Relaxed surfaces of Ga3Ni3ZnGe (R-3m)

Miller indices refer to the conventional cell with roughly a = 4.0 Å, c = 48.2 Å. A slab's termination, or an adsorbate's site, needn't be the most stable one. Unless it was free, the lattice is the bulk crystal's, which may come from another functional.

A (0001) slab (6 Ga, 2 Ge, 6 Ni and 2 Zn atoms), relaxed in r2SCAN:
16
Lattice="4.0051 0 0 -2.0026 3.4686 0 0 0 28.3197" pbc="T T F"
Ge 0 0 7.008
Ni 2.003 1.156 7.657
Ga 0 2.312 8.566
Ga 2.003 1.156 10.049
Ni 0 2.312 11.026
Zn 0 0 11.749
Ni 2.003 1.156 12.458
Ga 0 2.312 13.452
Ga 2.003 1.156 14.868
Ni 0 2.312 15.862
Zn 0 0 16.571
Ni 2.003 1.156 17.294
Ga 0 2.312 18.27
Ga 2.003 1.156 19.754
Ni 0 2.312 20.662
Ge 0 0 21.312

A (0001) slab with H added as an adsorbate (18 Ga, 6 Ge, 1 H, 18 Ni and 6 Zn atoms), relaxed in r2SCAN with the first 24 atoms held:
49
Lattice="0 6.9371 0 -6.0077 3.4686 0 0 0 28.3197" pbc="T T F"
Ge 0 0 5.758
Ge -2.003 3.469 5.758
Ge -4.005 6.937 5.758
Ni -2.003 1.156 6.407
Ni -4.005 4.625 6.407
Ni 0 4.625 6.407
Ga -4.005 2.312 7.316
Ga 0 2.312 7.316
Ga -2.003 5.781 7.316
Ga -2.003 1.156 8.799
Ga -4.005 4.625 8.799
Ga 0 4.625 8.799
Ni -4.005 2.312 9.776
Ni 0 2.312 9.776
Ni -2.003 5.781 9.776
Zn 0 0 10.499
Zn -2.003 3.469 10.499
Zn -4.005 6.937 10.499
Ni -2.003 1.156 11.208
Ni -4.005 4.625 11.208
Ni 0 4.625 11.208
Ga -4.005 2.312 12.202
Ga 0 2.312 12.202
Ga -2.003 5.781 12.202
Ga -2 1.155 13.615
Ga -4.003 4.623 13.615
Ga -6.005 8.091 13.615
Ni -4.003 2.31 14.61
Ni -6.002 5.777 14.61
Ni -2 5.78 14.61
Zn -2.001 3.467 15.303
Zn -3.999 6.937 15.308
Zn -6.004 10.401 15.308
Ni -1.994 1.161 16.045
Ni -4.004 4.624 16.047
Ni 0 4.615 16.045
Ga -0.001 2.313 17.032
Ga -1.995 5.783 17.019
Ga -4.003 9.242 17.019
Ga -1.979 1.15 18.484
Ga -4.033 4.641 18.474
Ga -5.99 8.076 18.484
Ni -3.969 2.297 19.425
Ni -1.971 5.757 19.425
Ni -5.986 5.768 19.503
Ge -3.943 6.937 20.021
Ge -5.977 10.351 20.021
Ge -2.026 3.482 20.079
H -0.658 2.692 20.885

A (0001) slab with H added as an adsorbate (18 Ga, 6 Ge, 1 H, 18 Ni and 6 Zn atoms), relaxed in r2SCAN with the first 24 atoms held:
49
Lattice="0 6.9371 0 -6.0077 3.4686 0 0 0 28.3197" pbc="T T F"
Ge 0 0 5.758
Ge -2.003 3.469 5.758
Ge -4.005 6.937 5.758
Ni -2.003 1.156 6.407
Ni -4.005 4.625 6.407
Ni 0 4.625 6.407
Ga -4.005 2.312 7.316
Ga 0 2.312 7.316
Ga -2.003 5.781 7.316
Ga -2.003 1.156 8.799
Ga -4.005 4.625 8.799
Ga 0 4.625 8.799
Ni -4.005 2.312 9.776
Ni 0 2.312 9.776
Ni -2.003 5.781 9.776
Zn 0 0 10.499
Zn -2.003 3.469 10.499
Zn -4.005 6.937 10.499
Ni -2.003 1.156 11.208
Ni -4.005 4.625 11.208
Ni 0 4.625 11.208
Ga -4.005 2.312 12.202
Ga 0 2.312 12.202
Ga -2.003 5.781 12.202
Ga -1.999 1.154 13.621
Ga -4.009 4.622 13.621
Ga 0 4.629 13.621
Ni -3.995 2.306 14.601
Ni 0 2.324 14.601
Ni -2.013 5.775 14.601
Zn 0 0 15.265
Zn -2.003 3.469 15.313
Zn -4.005 6.937 15.313
Ni -1.993 1.151 16.067
Ni -4.015 4.619 16.067
Ni 0 4.636 16.067
Ga -4.006 2.313 16.995
Ga 0 2.311 16.995
Ga -2.002 5.781 16.995
Ga -1.986 1.147 18.527
Ga -4.021 4.615 18.527
Ga 0 4.644 18.527
Ni -3.981 2.298 19.376
Ni 0 2.341 19.376
Ni -2.027 5.767 19.376
Ge 0 0 20.007
Ge -2.003 3.469 20.024
Ge -4.005 6.937 20.024
H 0 0 21.55

A (0001) slab with CO added as an adsorbate (1 C, 18 Ga, 6 Ge, 18 Ni, 1 O and 6 Zn atoms), relaxed in r2SCAN with the first 24 atoms held:
50
Lattice="0 6.9371 0 -6.0077 3.4686 0 0 0 28.3197" pbc="T T F"
Ge 0 0 5.758
Ge -2.003 3.469 5.758
Ge -4.005 6.937 5.758
Ni -2.003 1.156 6.407
Ni -4.005 4.625 6.407
Ni 0 4.625 6.407
Ga -4.005 2.312 7.316
Ga 0 2.312 7.316
Ga -2.003 5.781 7.316
Ga -2.003 1.156 8.799
Ga -4.005 4.625 8.799
Ga 0 4.625 8.799
Ni -4.005 2.312 9.776
Ni 0 2.312 9.776
Ni -2.003 5.781 9.776
Zn 0 0 10.499
Zn -2.003 3.469 10.499
Zn -4.005 6.937 10.499
Ni -2.003 1.156 11.208
Ni -4.005 4.625 11.208
Ni 0 4.625 11.208
Ga -4.005 2.312 12.202
Ga 0 2.312 12.202
Ga -2.003 5.781 12.202
Ga -2.001 1.157 13.619
Ga -4.007 4.625 13.619
Ga 0 4.622 13.619
Ni -0.001 2.312 14.605
Ni -2.003 5.78 14.608
Ni -4.006 9.249 14.608
Zn -2.008 3.471 15.309
Zn -4.001 6.939 15.309
Zn -0.001 6.93 15.309
Ni -1.99 1.163 16.048
Ni -4.02 4.632 16.048
Ni -0.001 4.608 16.048
Ga -0.001 2.311 17.04
Ga -2.003 5.78 17.01
Ga -4.006 9.248 17.01
Ga -1.957 1.182 18.466
Ga -0.001 4.568 18.466
Ga -4.054 4.651 18.466
Ni -2.004 5.779 19.413
Ni -4.007 9.247 19.413
Ni -0.002 2.311 19.661
Ge -2.107 3.525 19.983
Ge -0.001 6.818 19.983
Ge -3.905 6.993 19.984
C -0.008 2.31 21.418
O -0.012 2.311 22.566
